Relaxed structures: amorphous Co81P10B9

A learned potential made each cell by melting and quenching, and DFT then relaxed it at 0 K.

A cell of the glass, with its volume free (9 B, 81 Co and 10 P atoms), relaxed in r2SCAN:
100
Lattice="10.1324 0 0 0 10.1324 0 0 0 10.1324" pbc="T T T"
Co 2.678 0.149 0.081
Co 6.46 0.548 0.244
P 6.967 4.031 0.21
Co 9.458 8.002 0.177
Co 0.507 5.958 0.295
Co 8.771 0.147 0.36
B 2.657 3.975 0.641
Co 7.709 6.384 0.698
Co 9.066 4.247 1.228
Co 5.415 5.421 1.172
B 5.994 7.419 1.163
Co 2.83 5.929 1.282
P 3.028 8.333 1.42
Co 4.943 9.271 1.395
Co 2.007 2.168 1.48
Co 0.652 9.943 1.497
Co 4.624 1.512 1.747
Co 9.83 2.146 1.715
Co 7.393 2.185 1.656
Co 7.413 8.737 1.715
Co 1.11 7.532 2.048
Co 1.155 4.562 2.232
B 9.394 8.604 2.193
Co 3.631 3.885 2.382
Co 9.261 6.399 2.381
Co 7.229 4.303 2.503
Co 2.66 0.019 2.641
Co 4.463 7.11 2.556
P 6.407 0.473 2.676
Co 8.735 0.377 2.915
Co 6.836 6.613 3.017
P 5.189 5.122 3.336
P 3.229 2.019 3.414
Co 0.755 1.385 3.68
Co 5.641 2.577 3.689
Co 5.901 8.618 3.669
Co 9.578 4.31 3.8
Co 2.81 5.807 3.901
Co 8.323 8.38 3.938
Co 8.133 2.407 3.998
Co 2.959 8.257 4.015
Co 0.552 9.064 3.952
Co 0.696 6.632 4.127
Co 4.45 0.186 4.254
Co 1.941 3.611 4.407
P 8.595 6.233 4.533
Co 6.945 4.725 4.765
Co 6.954 0.414 4.874
Co 4.72 6.882 5.035
Co 4.338 4.284 5.13
Co 2.119 0.016 5.39
Co 9.257 0.2 5.366
Co 3.736 2.1 5.535
Co 10.091 2.686 5.486
B 5.724 8.86 5.623
B 1.782 1.939 5.687
Co 6.979 7.22 5.717
Co 6.071 2.708 6.034
Co 0.672 5.215 5.955
Co 1.77 7.579 5.975
Co 9.4 7.82 6.018
P 8.152 3.435 6.069
Co 3.835 8.841 6.349
B 0.541 9.266 6.419
Co 5.268 0.551 6.537
Co 3.174 5.693 6.646
Co 8.516 5.489 6.714
Co 5.82 5.281 6.755
Co 2.028 3.47 6.942
Co 0.635 1.139 7.142
Co 8.141 1.44 7.052
Co 7.174 9.27 7.092
Co 4.314 3.52 7.524
Co 5.459 7.508 7.544
Co 3.163 1.055 7.551
Co 9.685 3.218 7.799
Co 1.818 9.285 7.925
P 3.14 7.472 8.023
Co 7.108 3.731 8.064
Co 0.299 7.131 8.077
Co 8.055 7.287 8.145
Co 9.358 9.483 8.121
P 0.773 4.998 8.163
Co 6.039 1.695 8.332
B 4.499 5.543 8.355
B 7.623 0.367 8.735
Co 4.588 9.533 8.726
Co 6.343 5.833 9.041
Co 8.82 5.104 9.107
Co 2.704 5.2 9.12
Co 2.624 2.594 9.18
Co 0.554 1.296 9.504
Co 6.693 8.477 9.529
Co 8.369 2.284 9.566
B 0.695 9.379 9.596
P 4.414 1.457 9.726
Co 1.921 7.754 9.814
Co 4.698 3.75 9.857
Co 4.431 7.209 9.898
Co 0.702 3.622 9.98

A cell of the glass, with its volume free (9 B, 81 Co and 10 P atoms), relaxed in r2SCAN:
100
Lattice="10.137 0 0 0 10.137 0 0 0 10.137" pbc="T T T"
B 1.894 2.065 0.037
Co 2.243 9.652 0.244
Co 3.659 3.593 0.407
Co 2.255 5.566 0.436
B 7.435 0.778 0.465
Co 5.718 1.667 0.627
Co 4.217 7.697 0.608
Co 6.896 5.639 0.793
B 4.26 0.224 0.949
Co 0.476 1.082 1.036
Co 0.95 3.655 0.985
Co 8.707 9.607 1.099
Co 8.547 2.256 1.296
Co 6.116 9.246 1.25
P 6.588 3.535 1.491
Co 8.896 6.994 1.596
Co 2.874 1.606 1.74
Co 2.032 7.347 1.795
Co 4.608 5.523 1.91
Co 0.645 9.126 2.093
Co 8.741 4.502 2.258
P 2.65 4.264 2.447
Co 3.345 9.297 2.364
Co 7.152 0.751 2.57
Co 4.608 3.196 2.573
Co 6.6 7.051 2.601
Co 0.654 5.36 2.848
Co 4.927 0.918 2.902
P 4.418 7.48 2.921
Co 9.369 0.698 3.097
Co 0.419 2.818 3.086
Co 8.164 8.673 3.202
Co 6.546 4.774 3.345
P 0.093 7.437 3.352
Co 1.552 0.658 3.477
Co 2.924 6.119 3.699
Co 8.21 2.738 3.795
Co 5.768 8.985 3.967
Co 8.427 6.163 4.073
Co 2.046 8.38 4.2
Co 6.051 2.519 4.265
P 3.563 10.116 4.36
Co 3.432 2.19 4.602
Co 1.873 4.167 4.649
Co 4.522 4.562 4.653
Co 7.514 0.275 4.804
B 1.401 2.192 4.805
Co 5.473 6.689 4.941
Co 9.925 9.11 4.916
Co 9.648 4.179 4.978
Co 9.689 1.437 5.23
Co 0.809 6.496 5.181
Co 7.687 7.992 5.48
Co 5.278 0.695 5.634
Co 7.185 4.56 5.711
Co 1.835 0.238 5.852
Co 3.961 8.674 5.904
Co 3.091 6.38 6.033
B 1.986 8.176 6.18
Co 7.452 2.085 6.315
Co 5.261 2.989 6.316
Co 3.139 3.979 6.539
Co 9.043 6.051 6.516
Co 1.072 2.64 6.667
Co 0.986 4.925 6.9
Co 8.478 9.93 6.861
P 6.504 6.949 7.028
Co 6.234 9.139 7.014
Co 3.353 1.614 7.089
P 0.392 9.147 7.227
Co 5.212 5.186 7.269
P 9.414 1.651 7.448
Co 8.991 3.83 7.413
B 4.426 9.991 7.365
B 6.93 3.592 7.621
Co 1.086 7.161 7.662
Co 2.658 9.25 7.946
Co 5.706 1.388 8.09
Co 4.441 7.5 8.054
Co 8.649 7.785 8.051
Co 7.461 5.482 8.312
Co 2.873 5.616 8.285
Co 1.386 0.967 8.436
P 4.246 3.339 8.405
Co 2.058 3.448 8.734
Co 7.803 2.042 8.966
Co 0.194 5.339 9.102
Co 7.245 9.71 9.088
Co 9.59 10.04 9.091
Co 10.084 2.644 9.33
Co 4.884 9.506 9.294
Co 3.598 1.358 9.428
Co 6.081 3.727 9.421
P 2.417 7.563 9.443
Co 6.433 7.485 9.493
Co 4.8 5.699 9.668
B 8.574 6.44 9.737
Co 0.242 7.812 9.999
B 8.318 8.162 10.005
Co 8.542 4.224 10.057

A cell of the glass, with its volume free (9 B, 81 Co and 10 P atoms), relaxed in r2SCAN:
100
Lattice="10.1253 0 0 0 10.1253 0 0 0 10.1253" pbc="T T T"
Co 0.858 4.553 0.052
B 9.983 9.98 0.05
Co 7.902 0.588 0.582
Co 8.794 4.447 0.623
Co 9.99 6.858 0.67
Co 7.415 6.513 0.778
Co 1.638 8.74 0.768
B 6.444 2.114 0.877
Co 4.425 2.791 0.947
Co 6.421 4.186 0.875
Co 5.375 0.282 0.967
B 3.824 8.849 0.969
Co 2.147 6.454 1.117
Co 2.955 0.599 1.243
P 4.388 5.126 1.443
Co 0.53 0.752 1.738
Co 9.452 8.919 1.745
Co 7.054 8.742 1.762
Co 0.404 3.04 1.941
Co 2.408 4.024 1.886
Co 4.876 7.32 1.896
Co 8.226 2.469 1.999
Co 0.288 5.306 2.409
P 4.403 1.525 2.701
B 6.681 6.738 2.724
Co 7.833 4.829 2.79
Co 8.634 7.102 2.859
P 2.01 9.411 2.887
Co 6.558 0.68 2.982
Co 6.112 3.035 2.975
Co 0.851 7.544 3.069
Co 4.205 9.54 3.11
Co 3.074 5.962 3.23
Co 5.422 5.31 3.301
Co 2.203 1.588 3.445
Co 8.609 10.11 3.505
Co 3.859 3.483 3.567
Co 9.874 1.867 3.819
B 9.306 3.791 3.75
Co 6.342 8.368 3.928
Co 1.366 3.938 4.21
Co 9.604 5.702 4.624
Co 0.702 9.697 4.65
Co 7.616 2.22 4.699
Co 7.112 6.13 4.712
Co 2.634 8.189 4.729
Co 5.141 1.477 4.821
P 1.634 6.24 4.823
B 7.926 4.335 4.933
Co 8.903 8.241 4.876
Co 4.748 6.927 5.05
Co 5.732 3.937 5.219
P 4.655 9.133 5.242
Co 3.525 4.969 5.377
Co 2.934 0.379 5.533
P 1.153 1.884 5.461
Co 7.125 9.921 5.502
Co 3.152 2.743 5.731
Co 9.523 3.402 5.847
Co 9.31 0.938 6.081
P 6.855 7.636 6.21
Co 0.591 7.451 6.416
Co 0.979 4.987 6.555
Co 8.543 5.951 6.719
Co 2.944 6.674 6.828
P 5.234 2.534 6.896
Co 7.346 3.739 6.927
Co 4.96 0.223 6.995
Co 5.659 5.635 7.024
P 0.56 9.653 6.993
Co 7.177 1.398 7.151
Co 8.633 8.626 7.195
Co 2.605 9.019 7.383
Co 0.914 2.426 7.649
B 8.918 2.406 7.612
Co 4.914 7.96 7.567
Co 2.744 4.111 7.704
Co 3.304 1.721 7.86
B 3.981 5.78 8.244
Co 9.521 4.279 8.299
Co 7.044 7.211 8.392
Co 9.127 0.505 8.468
Co 6.714 9.666 8.484
Co 1.352 6.159 8.627
Co 5.118 3.831 8.694
P 9.2 6.576 8.745
Co 0.52 8.379 8.828
Co 7.281 4.995 8.915
Co 5.623 1.542 9.096
Co 1.598 0.464 9.151
Co 3.933 9.732 9.174
Co 7.699 2.689 9.324
Co 3.246 7.444 9.383
Co 5.302 6.056 9.716
B 3.723 1.49 9.769
Co 3.186 4.815 9.828
Co 8.408 8.561 9.778
Co 2.099 2.645 9.944
Co 9.891 2.192 9.956
Co 5.678 8.3 10.037

A cell of the glass, with its volume free (9 B, 81 Co and 10 P atoms), relaxed in r2SCAN:
100
Lattice="10.1504 0 0 0 10.1504 0 0 0 10.1504" pbc="T T T"
Co 2.197 2.616 0.122
Co 4.17 6.472 0.349
B 7.694 6.353 0.588
Co 7.608 8.453 0.588
Co 1.891 7.144 0.743
Co 1.905 0.321 0.769
Co 3.898 4.084 0.83
Co 6.366 2.94 0.949
Co 6.115 5.207 1.128
B 5.811 9.515 1.287
Co 9.489 0.024 1.393
Co 9.541 6.969 1.382
Co 8.654 4.405 1.462
Co 4.188 1.698 1.563
Co 0.385 2.125 1.603
Co 0.993 4.747 1.551
Co 3.56 8.929 1.628
Co 5.644 7.611 1.9
Co 8.204 1.964 2.391
Co 3.22 5.808 2.404
Co 2.433 3.167 2.514
Co 1.12 8.973 2.616
Co 7.41 9.796 2.56
Co 7.483 6.463 2.709
P 6.066 1.767 2.848
P 1.133 6.735 2.762
B 5.252 5.831 2.913
Co 4.925 3.789 3.039
Co 2.596 0.878 3.064
Co 5.064 9.95 3.122
Co 7.422 3.975 3.379
Co 9.082 8.193 3.4
Co 9.892 3.289 3.481
Co 9.53 5.575 3.453
Co 9.393 0.358 3.742
Co 4.401 7.546 3.799
Co 1.576 4.864 4.072
P 2.934 9.157 4.069
Co 6.642 8.236 4.168
Co 1.003 1.648 4.546
Co 4.884 1.657 4.749
Co 3.785 5.386 4.673
Co 6.234 5.609 4.687
Co 2.049 7.23 4.67
Co 7.003 0.641 4.833
Co 2.943 3.046 4.775
Co 8.313 6.645 5.097
Co 0.856 9.42 5.172
Co 8.793 2.159 5.334
P 5.084 3.768 5.284
Co 8.574 4.413 5.435
Co 4.84 9.356 5.426
B 0.241 5.552 5.456
Co 2.948 0.617 5.682
Co 8.304 8.952 5.693
B 9.432 0.329 5.878
Co 0.637 3.574 5.861
P 3.998 7.135 5.988
Co 0.253 7.369 6.238
B 2.181 2.282 6.441
Co 6.733 3.044 6.531
Co 6.21 7.508 6.487
B 6.529 9.617 6.474
Co 2.124 5.512 6.617
Co 2.491 8.653 6.849
Co 5.03 5.33 6.865
Co 0.605 1.22 6.952
Co 3.99 2.963 7.055
Co 5.465 1.092 7.194
Co 7.388 5.327 7.233
P 8.375 7.334 7.193
Co 7.999 0.9 7.296
Co 9.008 3.116 7.623
Co 10.057 5.246 7.63
Co 4.717 9.144 7.732
Co 9.754 9.227 7.694
Co 1.559 3.297 8.012
Co 2.8 0.993 8.21
Co 3.906 6.873 8.246
Co 7.157 8.874 8.284
Co 1.292 7.258 8.362
B 1.393 9.688 8.353
P 6.744 2.615 8.721
B 3.381 3.569 8.845
Co 5.184 4.575 9.034
Co 6.38 6.61 9.09
Co 8.849 6.985 9.178
Co 0.36 1.131 9.262
Co 4.693 2.216 9.35
Co 2.4 5.24 9.273
Co 7.772 4.526 9.435
Co 2.856 8.741 9.364
P 8.602 10.056 9.45
Co 0.03 3.597 9.752
P 0.312 5.788 9.836
Co 5.256 8.479 9.831
P 4.135 0.255 9.939
Co 6.462 0.524 9.906
Co 0.357 8.747 10.041
Co 8.45 2.096 10.138
